Relaxed structures: Cmcm YSi(001) on Ia-3 Mg3P2(110)

9 cells of YSi(001) on 2 of Mg3P2(110), with [510] along [001]; the film is strained by +3.7% and −3.5% in the plane and −0.4% along its normal. The learned potential PET-MAD placed the film on the substrate, for up to three pairs of terminations. DFT then relaxed up to 6 Å on each side of the interface, with the rest of the substrate held and the rest of the film rigid, and the same atoms of each slab alone.

The interface (120 Mg, 80 P, 54 Si and 54 Y atoms), relaxed in r2SCAN+rVV10:
308
Lattice="6.91 9.7722 0 -13.82 9.7722 0 0 0 44.8" pbc="T T F"
P -8.829 9.979 6.875
P 1.536 9.979 6.875
Mg 0.942 4.81 7.027
P -5.197 7.393 7.031
P 5.168 7.393 7.031
Mg -9.512 12.309 7.016
Mg 0.853 12.309 7.016
Mg -2.513 14.582 7.027
P -12.032 12.253 7.102
P -1.667 12.253 7.102
P -1.514 4.699 7.254
Mg -2.938 6.688 7.288
Mg -7.536 7.98 7.315
Mg 2.829 7.98 7.315
P -4.969 14.472 7.254
Mg -6.394 16.46 7.288
Mg -0.648 2.337 7.561
Mg -11.172 9.878 7.608
Mg -0.807 9.878 7.608
Mg -4.103 12.109 7.561
P -8.456 6.114 8.928
P 1.909 6.114 8.928
Mg -5.817 5.986 9.03
Mg -4.47 8.783 8.995
Mg 5.895 8.783 8.995
Mg -9.272 15.758 9.03
Mg -7.906 10.779 9.063
Mg 2.459 10.779 9.063
P -1.925 8.296 9.161
P -8.758 13.287 9.236
P 1.607 13.287 9.236
P -5.38 18.069 9.161
Mg -2.806 3.778 9.296
Mg -0.598 6.092 9.335
Mg -6.261 13.55 9.296
Mg -4.053 15.864 9.335
P -1.9 1.343 9.432
Mg 2.455 3.569 9.37
P -5.355 11.115 9.432
Mg -1 13.341 9.37
Mg -7.944 7.316 11.113
Mg 2.421 7.316 11.113
P -5.357 7.455 11.143
P 5.008 7.455 11.143
Mg -11.202 9.653 11.058
Mg -0.837 9.653 11.058
Mg -0.607 2.58 11.299
P -1.721 4.902 11.335
P -8.642 9.781 11.338
P 1.723 9.781 11.338
Mg -4.062 12.352 11.299
P -5.176 14.675 11.335
Mg -2.875 7.204 11.386
Mg -6.33 16.976 11.386
P -11.927 12.105 11.51
P -1.561 12.105 11.51
Mg -9.31 12.246 11.543
Mg 1.055 12.246 11.543
Mg -6.081 9.868 11.598
Mg 4.284 9.868 11.598
P -11.929 8.435 13.238
P -1.564 8.435 13.238
Mg -2.85 3.682 13.299
Mg -5.855 6.284 13.301
Mg -6.305 13.454 13.299
Mg -9.31 16.056 13.301
P -1.564 1.452 13.438
Mg -0.605 5.996 13.354
P -8.474 6.338 13.438
P 1.891 6.338 13.438
P -5.019 11.225 13.438
Mg -4.06 15.768 13.354
Mg 2.4 3.871 13.522
Mg -1.055 13.643 13.522
P -5.346 3.78 13.638
Mg -9.399 8.79 13.575
Mg 0.966 8.79 13.575
Mg -12.854 10.755 13.577
Mg -2.489 10.755 13.577
P -8.801 13.552 13.638
Mg -2.626 7.52 15.333
Mg -5.944 9.771 15.278
Mg 4.421 9.771 15.278
Mg -6.081 17.292 15.333
P -1.891 5.002 15.354
P -5.346 14.774 15.354
Mg -9.536 11.928 15.499
Mg 0.829 11.928 15.499
P 1.728 2.443 15.554
Mg -0.829 2.73 15.608
P -5.183 7.329 15.554
P 5.183 7.329 15.554
P -1.728 12.215 15.554
Mg -4.284 12.502 15.608
Mg -4.421 4.887 15.829
Mg -7.739 7.138 15.775
Mg 2.626 7.138 15.775
P -8.474 9.657 15.754
P 1.891 9.657 15.754
Mg -7.876 14.659 15.829
P -1.564 1.106 17.47
Mg 2.489 3.903 17.531
Mg -0.966 5.868 17.532
P -5.019 10.878 17.47
Mg -0.966 13.675 17.531
Mg -4.421 15.641 17.532
Mg -12.765 10.787 17.585
Mg -2.4 10.787 17.585
P -1.891 8.32 17.669
P -8.801 13.206 17.669
P 1.564 13.206 17.669
P -5.346 18.092 17.669
Mg -4.51 8.374 17.806
Mg 5.855 8.374 17.806
Mg -9.76 8.662 17.754
Mg 0.605 8.662 17.754
Mg -7.515 10.977 17.808
Mg 2.85 10.977 17.808
P -8.801 6.223 17.869
P 1.564 6.223 17.869
Mg -4.284 4.79 19.51
Mg -7.739 14.562 19.51
Mg -1.055 2.413 19.564
P 1.564 2.558 19.585
Mg -4.51 12.185 19.564
P -1.891 12.331 19.585
Mg -7.515 7.458 19.731
Mg 2.85 7.458 19.731
P -1.728 4.886 19.785
P -8.638 9.772 19.785
P 1.728 9.772 19.785
Mg -9.76 12.087 19.84
Mg 0.605 12.087 19.84
P -5.183 14.658 19.785
P -5.019 7.214 19.985
Mg -2.4 7.36 20.006
P -8.474 16.986 19.985
Mg -5.855 17.132 20.006
Mg 0.829 4.982 20.061
Mg -2.626 14.755 20.061
P -4.982 3.589 21.657
Mg -9.732 8.557 21.719
Mg -7.608 11.001 21.663
Mg 0.617 8.537 21.769
Mg -4.407 8.791 21.838
Mg 2.894 10.909 21.817
Mg -2.288 11.206 21.846
P -8.507 13.343 21.773
P -8.475 6.323 21.875
P 1.889 6.317 21.915
Mg -12.712 11.274 21.857
P -1.504 1.516 22.017
Mg -5.963 5.894 22.038
P -12.228 8.724 22.011
Mg 5.867 8.781 22.011
P -5.053 11.24 21.953
Mg -9.434 15.653 22.016
Mg -2.435 3.966 22.116
P -1.876 8.682 22.091
Mg -5.969 13.783 22.095
Mg 0.859 12.424 23.704
P -8.713 9.923 23.766
P 1.564 9.88 23.775
Mg -2.368 14.609 23.785
Mg 1.26 4.883 23.953
Mg -2.69 7.168 24.039
P -5.296 7.564 23.956
Mg -6.242 10.065 24.045
Mg -6.058 16.914 23.951
P -8.616 17.004 24.001
Mg -7.904 7.549 24.089
Mg 2.698 7.658 24.063
Mg -11.252 9.776 24.089
Mg -9.348 12.468 24.11
P -1.307 4.971 24.195
Mg -4.12 12.196 24.197
P -1.624 12.202 24.208
P -4.886 14.695 24.186
Mg -0.95 9.776 24.348
P -11.927 12.207 24.315
Mg -0.712 2.298 24.407
P -4.866 3.6 25.68
P -1.453 15.665 25.84
Mg -5.776 5.925 25.922
Mg 5.733 8.743 25.921
P 2.018 6.205 26.04
Mg 2.258 10.844 25.981
P -5.494 18.421 25.952
Mg -0.431 6.618 26.069
Mg -4.487 8.826 26.05
P -5.357 11.083 26.063
Mg -2.4 4.044 26.227
P -2.066 8.52 26.188
Mg -5.772 13.473 26.208
Mg -9.358 15.664 26.224
P 4.882 11.093 26.474
P -8.365 13.3 26.465
Mg -4.029 16.323 26.453
Mg -0.31 13.288 26.783
Mg -11.224 11.108 26.859
Y -2.805 11.206 27.814
Y -7.75 10.751 27.989
Y 1.256 4.224 28.149
Si 0.395 10.779 28.246
Si -1.175 2.473 28.291
Y 1.98 8.101 28.252
Si -10.157 8.776 28.298
Si 4.988 7.626 28.385
Y 2.701 12.73 28.421
Si -9.714 13.164 28.372
Si -4.307 14.234 28.353
Y -8.589 6.187 28.468
Y -3.282 7.236 28.474
Y -6.33 19.071 28.465
Si -5.774 5.558 28.567
Si -5.06 9.687 28.563
Y -7.172 14.866 28.563
Si -0.484 6.592 28.66
Si 0.3 1.915 30.18
Si 1.78 10.593 30.244
Y -10.672 11.022 30.162
Si -2.813 13.826 30.203
Y -1.526 4.503 30.285
Si -8.906 8.519 30.313
Y -0.734 8.915 30.337
Y 4.636 9.981 30.263
Y -5.304 12.136 30.293
Si -8.131 12.751 30.256
Y -0.012 13.167 30.266
Y -4.519 16.534 30.292
Si -7.393 17.136 30.335
Si -4.333 5.177 30.371
Y 3.882 5.639 30.358
Si 1.079 6.224 30.353
Y -6.11 7.811 30.444
Si -3.554 9.479 30.361
Si -1.23 2.218 32.22
Y 1.299 3.92 32.186
Y 2.069 8.311 32.222
Si -10.45 8.772 32.229
Y -13.278 9.421 32.216
Y -7.905 10.486 32.24
Si 0.286 10.922 32.228
Y -2.536 11.57 32.214
Y 2.827 12.625 32.224
Si -9.697 13.072 32.205
Si -4.309 14.19 32.221
Y -7.14 14.809 32.236
Y -1.77 15.902 32.212
Si -5.861 5.473 32.269
Si -0.47 6.562 32.271
Y -3.286 7.198 32.288
Si 4.876 7.695 32.261
Si -5.083 9.849 32.277
Si 0.293 1.918 34.134
Y -1.471 4.528 34.15
Si -4.314 5.176 34.134
Y 3.904 5.614 34.15
Si 1.061 6.262 34.134
Y -6.077 7.785 34.15
Si -8.921 8.433 34.134
Y -0.703 8.871 34.15
Si -3.546 9.519 34.134
Y 4.672 9.957 34.15
Si 1.828 10.605 34.134
Y -10.684 11.043 34.15
Y -5.309 12.129 34.15
Si -8.153 12.777 34.134
Y 0.065 13.215 34.15
Si -2.778 13.862 34.134
Y -4.542 16.472 34.15
Si -7.385 17.12 34.134
Si -1.208 2.22 36.076
Y -4.041 2.87 36.062
Y 1.333 3.956 36.062
Si -5.815 5.477 36.076
Y -8.648 6.128 36.062
Si -0.441 6.563 36.076
Y -3.274 7.214 36.062
Si 4.934 7.649 36.076
Y 2.101 8.299 36.062
Si -10.422 8.735 36.076
Y -13.255 9.385 36.062
Si -5.047 9.821 36.076
Y -7.88 10.471 36.062
Si 0.327 10.906 36.076
Y -2.506 11.557 36.062
Si -9.654 13.078 36.076
Si -4.28 14.164 36.076
Y -7.112 14.814 36.062
Si 0.18 1.953 38
Y -1.401 4.511 37.966
Si -4.427 5.21 38
Si 0.948 6.296 38
Y -6.008 7.768 37.966
Si -9.033 8.467 38
Y -0.633 8.854 37.966
Si -3.659 9.553 38
Y 4.741 9.94 37.966
Si 1.716 10.639 38
Y -10.614 11.026 37.966
Y -5.24 12.111 37.966
Si -8.266 12.811 38
Y 0.135 13.197 37.966
Si -2.891 13.896 38
Y -9.847 15.369 37.966
Y -4.472 16.455 37.966
Si -7.498 17.154 38

The strained slab of Cmcm YSi(001) alone (54 Si and 54 Y atoms), relaxed in r2SCAN+rVV10:
108
Lattice="6.91 9.7722 0 -13.82 9.7722 0 0 0 23.04" pbc="T T F"
Si -1.123 2.208 6.669
Y 1.237 3.993 6.708
Si -5.729 5.465 6.669
Si -0.355 6.551 6.669
Y -3.37 7.25 6.708
Si 5.02 7.637 6.669
Y 2.005 8.336 6.708
Si -10.336 8.723 6.669
Si -4.961 9.809 6.669
Y -7.976 10.508 6.708
Si 0.413 10.894 6.669
Y -2.602 11.593 6.708
Y 2.773 12.679 6.708
Si -9.568 13.066 6.669
Si -4.194 14.152 6.669
Y -7.208 14.851 6.708
Y -1.834 15.936 6.708
Y -6.441 19.194 6.708
Si 0.24 1.944 8.608
Y -1.51 4.553 8.618
Si -4.367 5.201 8.608
Y 3.864 5.639 8.618
Si 1.008 6.287 8.608
Y -6.117 7.81 8.618
Si -8.973 8.459 8.608
Y -0.742 8.896 8.618
Si -3.599 9.544 8.608
Y 4.632 9.982 8.618
Si 1.776 10.63 8.608
Y -10.724 11.068 8.618
Y -5.349 12.153 8.618
Si -8.205 12.802 8.608
Y 0.026 13.239 8.618
Si -2.831 13.888 8.608
Y -4.581 16.497 8.618
Si -7.438 17.145 8.608
Y -4.078 2.887 10.543
Y 1.297 3.972 10.543
Y -8.685 6.144 10.543
Y -3.31 7.23 10.543
Y 2.064 8.316 10.543
Y -13.291 9.402 10.543
Y -7.917 10.487 10.543
Y -2.542 11.573 10.543
Y -7.149 14.831 10.543
Si -1.251 2.246 10.573
Si -5.857 5.504 10.572
Si -0.483 6.589 10.572
Si 4.892 7.675 10.572
Si -10.464 8.761 10.573
Si -5.09 9.847 10.573
Si 0.285 10.933 10.573
Si -9.696 13.104 10.573
Si -4.322 14.19 10.573
Si 0.291 1.933 12.46
Y -1.473 4.543 12.475
Si -4.316 5.191 12.46
Y 3.902 5.629 12.475
Si 1.058 6.277 12.46
Y -6.08 7.801 12.475
Si -8.923 8.448 12.46
Y -0.705 8.886 12.475
Si -3.548 9.534 12.46
Y 4.669 9.972 12.475
Si 1.826 10.62 12.46
Y -10.686 11.058 12.475
Y -5.312 12.144 12.475
Si -8.155 12.791 12.46
Y 0.063 13.23 12.475
Si -2.781 13.877 12.46
Y -4.544 16.487 12.475
Si -7.387 17.135 12.46
Si -1.211 2.235 14.402
Y -4.044 2.885 14.388
Y 1.331 3.971 14.388
Si -5.817 5.492 14.402
Y -8.65 6.143 14.388
Si -0.443 6.578 14.402
Y -3.276 7.229 14.388
Si 4.932 7.664 14.402
Y 2.099 8.314 14.388
Si -10.424 8.75 14.402
Y -13.257 9.4 14.388
Si -5.05 9.836 14.402
Y -7.883 10.486 14.388
Si 0.325 10.921 14.402
Y -2.508 11.572 14.388
Si -9.656 13.093 14.402
Si -4.282 14.179 14.402
Y -7.115 14.829 14.388
Si 0.178 1.968 16.326
Y -1.403 4.526 16.292
Si -4.429 5.225 16.326
Si 0.945 6.311 16.326
Y -6.01 7.783 16.292
Si -9.036 8.482 16.326
Y -0.636 8.869 16.292
Si -3.661 9.568 16.326
Y 4.739 9.955 16.292
Si 1.713 10.654 16.326
Y -10.617 11.041 16.292
Y -5.242 12.127 16.292
Si -8.268 12.826 16.326
Y 0.132 13.212 16.292
Si -2.893 13.912 16.326
Y -9.849 15.384 16.292
Y -4.475 16.47 16.292
Si -7.5 17.169 16.326

The interface (120 Mg, 80 P, 54 Si and 54 Y atoms), relaxed in r2SCAN+rVV10:
308
Lattice="6.91 9.7722 0 -13.82 9.7722 0 0 0 44.8" pbc="T T F"
P -8.395 6.042 6.758
P 1.97 6.042 6.758
P -1.824 8.316 6.946
P -5.279 18.088 6.946
Mg -7.907 10.848 7.047
Mg 2.458 10.848 7.047
P -8.902 13.149 7.023
P 1.463 13.149 7.023
Mg -5.966 5.837 7.143
Mg -4.086 9.114 7.142
Mg 6.279 9.114 7.142
Mg -9.421 15.609 7.143
P -1.976 1.398 7.179
P -5.431 11.17 7.179
Mg -0.38 6.368 7.289
Mg -3.835 16.14 7.289
Mg 2.368 3.721 7.409
Mg -1.087 13.493 7.409
Mg -3.045 3.669 7.506
Mg -6.5 13.441 7.506
Mg -11.23 9.647 8.784
Mg -0.865 9.647 8.784
Mg -7.958 7.288 8.891
Mg 2.407 7.288 8.891
P -5.291 7.511 8.898
P 5.074 7.511 8.898
Mg -0.622 2.533 9.068
P -1.613 4.895 9.112
Mg -2.764 7.211 9.091
Mg -4.077 12.305 9.068
P -5.068 14.667 9.112
Mg -6.219 16.983 9.091
P -8.682 9.751 9.158
P 1.684 9.751 9.158
Mg -6.133 9.912 9.402
Mg 4.232 9.912 9.402
P -11.965 12.056 9.365
P -1.6 12.056 9.365
Mg -9.35 12.225 9.405
Mg 1.015 12.225 9.405
Mg -2.82 3.701 11.124
Mg -5.83 6.312 11.096
P -1.575 8.423 11.072
Mg -6.275 13.473 11.124
Mg -9.285 16.084 11.096
P -5.03 18.195 11.072
Mg -0.594 6.023 11.209
Mg -4.049 15.795 11.209
P -1.575 1.45 11.264
P -8.458 6.345 11.263
P 1.907 6.345 11.263
P -5.03 11.222 11.264
Mg 2.387 3.877 11.35
Mg -9.437 8.777 11.409
Mg 0.928 8.777 11.409
Mg -12.872 10.724 11.418
Mg -2.507 10.724 11.418
Mg -1.068 13.649 11.35
P -5.334 3.797 11.452
P -8.789 13.569 11.452
Mg -2.626 7.52 13.147
Mg -5.944 9.771 13.093
Mg 4.421 9.771 13.093
Mg -6.081 17.292 13.147
P -1.891 5.002 13.169
P -5.346 14.774 13.169
Mg -9.536 11.928 13.314
Mg 0.829 11.928 13.314
P 1.728 2.443 13.368
Mg -0.829 2.73 13.423
P -5.183 7.329 13.368
P 5.183 7.329 13.368
P -1.728 12.215 13.368
Mg -4.284 12.502 13.423
Mg -4.421 4.887 13.644
Mg -7.739 7.138 13.59
Mg 2.626 7.138 13.59
P -8.474 9.657 13.568
P 1.891 9.657 13.568
Mg -7.876 14.659 13.644
P -1.564 1.106 15.284
Mg 2.489 3.903 15.346
Mg -0.966 5.868 15.347
P -5.019 10.878 15.284
Mg -0.966 13.675 15.346
Mg -4.421 15.641 15.347
Mg -12.765 10.787 15.4
Mg -2.4 10.787 15.4
P -1.891 8.32 15.484
P -8.801 13.206 15.484
P 1.564 13.206 15.484
P -5.346 18.092 15.484
Mg -4.51 8.374 15.621
Mg 5.855 8.374 15.621
Mg -9.76 8.662 15.568
Mg 0.605 8.662 15.568
Mg -7.515 10.977 15.623
Mg 2.85 10.977 15.623
P -8.801 6.223 15.684
P 1.564 6.223 15.684
Mg -4.284 4.79 17.324
Mg -7.739 14.562 17.324
Mg -1.055 2.413 17.379
P 1.564 2.558 17.4
Mg -4.51 12.185 17.379
P -1.891 12.331 17.4
Mg -7.515 7.458 17.545
Mg 2.85 7.458 17.545
P -1.728 4.886 17.6
P -8.638 9.772 17.6
P 1.728 9.772 17.6
P -5.183 14.658 17.6
Mg -9.76 12.087 17.655
Mg 0.605 12.087 17.655
P -5.019 7.214 17.8
Mg -2.4 7.36 17.821
P -8.474 16.986 17.8
Mg -5.855 17.132 17.821
Mg 0.829 4.982 17.876
Mg -2.626 14.755 17.876
P -5.019 3.549 19.516
P -8.474 13.322 19.516
Mg -9.76 8.568 19.577
Mg 0.605 8.568 19.577
Mg -7.515 10.882 19.632
Mg 2.85 10.882 19.632
Mg -12.765 11.17 19.579
Mg -2.4 11.17 19.579
P -1.564 1.452 19.716
P -8.474 6.338 19.716
P 1.891 6.338 19.716
P -5.019 11.225 19.716
Mg -4.51 8.757 19.8
Mg 5.855 8.757 19.8
Mg -2.489 3.904 19.853
Mg -5.944 5.869 19.854
P -12.256 8.666 19.916
P -1.891 8.666 19.916
Mg -5.944 13.676 19.853
Mg -9.399 15.642 19.854
Mg 1.009 4.928 21.552
P 1.549 9.911 21.62
Mg -9.526 12.418 21.576
Mg 0.757 12.435 21.582
Mg -2.469 14.611 21.599
P -8.838 9.896 21.653
Mg -6.096 16.718 21.742
Mg -2.63 7.067 21.809
P -5.208 7.385 21.813
P 5.185 7.359 21.821
P -12.058 12.243 21.762
P -1.482 4.836 21.922
Mg -7.799 7.622 21.915
Mg 2.64 7.653 21.895
Mg -0.761 2.28 22.013
P -1.742 12.173 21.96
P -5 14.461 22.025
Mg -11.391 9.731 22.055
Mg -4.285 11.951 22.071
Mg -0.954 9.742 22.208
Mg -2.855 3.727 23.692
Mg -5.993 5.932 23.701
Mg 2.487 10.883 23.738
Mg 6.003 8.843 23.814
Mg -7.877 10.859 23.788
P -8.703 13.377 23.825
Mg 2.469 3.572 23.949
P 1.905 6.102 23.882
Mg -4.404 8.685 23.897
P 1.533 13.311 23.882
P -1.611 15.703 23.858
Mg -9.261 15.812 23.93
P -5.348 17.866 23.931
P -1.872 1.37 24.071
Mg -0.638 6.061 24.114
P -1.886 8.279 24.101
Mg -6.204 13.448 24.069
Mg -4.081 15.655 24.119
P -5.307 11.017 24.201
Mg -1.015 13.09 24.358
Mg -10.923 9.749 25.081
Mg 2.603 7.86 25.674
Mg -0.448 2.587 25.85
P -1.975 4.697 25.808
P -11.886 11.847 25.813
P -5.45 7.236 25.856
Mg -8.313 7.464 25.889
P 5.106 7.655 25.883
P 1.736 10.169 25.955
Mg -4.579 4.556 26.081
Mg -0.542 9.225 26.079
P -8.702 10.038 26.051
Mg -9.492 12.52 26.072
P -5.092 14.353 26.149
Mg -6.33 16.593 26.142
Mg -6.205 9.729 26.185
Mg -2.828 7.046 26.407
Mg 4.256 10.292 26.441
Mg -4.131 12.01 26.392
P -1.584 11.626 26.604
Y 0.993 11.735 28.226
Y -11.088 10.828 28.292
Si -9.325 8.128 28.444
Y -7.068 13.145 28.387
Y -3.569 15.175 28.388
Si -0.515 1.674 28.457
Y -1.911 4.304 28.484
Si -1.01 7.327 28.456
Y 5.659 8.448 28.52
Si 2.691 9.126 28.483
Si -10.081 13.658 28.501
Si -4.916 4.85 28.618
Y 1.965 6.306 28.593
Y -6.31 7.444 28.551
Y -2.633 9.782 28.567
Si -5.56 10.526 28.563
Si -1.905 12.753 28.606
Si -6.498 15.989 28.797
Si -13.369 10.23 30.292
Y 1.265 3.386 30.386
Si -4.139 3.623 30.445
Si -0.284 5.875 30.387
Y -3.322 6.666 30.442
Si -8.714 6.92 30.431
Y 0.506 8.867 30.45
Si -4.843 9.149 30.429
Y -7.906 9.926 30.369
Y 4.236 10.93 30.391
Si -1.044 11.319 30.415
Si -9.435 12.379 30.388
Y -4.804 17.594 30.441
Si 3.525 8 30.49
Y -4.106 12.134 30.516
Y -0.239 14.259 30.467
Si -5.607 14.596 30.465
Y -8.729 15.341 30.538
Si -0.32 1.751 32.337
Y -1.854 4.204 32.333
Y -6.455 7.465 32.338
Si -9.497 8.291 32.344
Y -11.061 10.739 32.308
Si -4.908 5.008 32.369
Y 1.973 6.364 32.354
Si -1.074 7.193 32.383
Y 5.835 8.557 32.353
Si 2.754 9.352 32.392
Y -2.609 9.648 32.365
Si -5.694 10.454 32.389
Y 1.219 11.8 32.386
Si -1.836 12.638 32.371
Y -7.218 12.897 32.365
Si -10.286 13.679 32.357
Y -3.364 15.086 32.375
Si -6.426 15.886 32.415
Y 1.302 3.371 34.277
Si -4.095 3.664 34.262
Si -0.257 5.836 34.262
Y -3.305 6.628 34.277
Si -8.702 6.922 34.262
Si 3.582 8.007 34.262
Y 0.534 8.8 34.277
Si -4.863 9.093 34.262
Y -7.911 9.886 34.277
Si -13.309 10.179 34.262
Y 4.373 10.972 34.277
Si -1.024 11.265 34.262
Y -4.073 12.057 34.277
Si -9.47 12.351 34.262
Y -0.234 14.229 34.277
Si -5.631 14.522 34.262
Y -8.679 15.315 34.277
Y -4.84 17.486 34.277
Si -0.273 1.722 36.204
Y -1.831 4.176 36.19
Si -4.88 4.979 36.204
Y 2.008 6.347 36.19
Si -1.041 7.151 36.204
Y -6.438 7.433 36.19
Si -9.487 8.236 36.204
Y 5.847 8.519 36.19
Si 2.798 9.322 36.204
Y -2.599 9.605 36.19
Si -5.648 10.408 36.204
Y -11.044 10.69 36.19
Y 1.24 11.776 36.19
Si -1.809 12.58 36.204
Y -7.205 12.862 36.19
Si -10.255 13.665 36.204
Y -3.366 15.034 36.19
Si -6.416 15.837 36.204
Y 1.341 3.311 38.094
Si -4.165 3.759 38.128
Si -0.326 5.931 38.128
Y -3.265 6.569 38.094
Si -8.772 7.017 38.128
Si 3.513 8.102 38.128
Y 0.574 8.74 38.094
Si -4.933 9.188 38.128
Y -7.872 9.826 38.094
Si -13.379 10.274 38.128
Y 4.413 10.912 38.094
Si -1.094 11.36 38.128
Y -4.033 11.998 38.094
Si -9.54 12.445 38.128
Y -0.194 14.169 38.094
Si -5.701 14.617 38.128
Y -8.64 15.255 38.094
Y -4.801 17.427 38.094
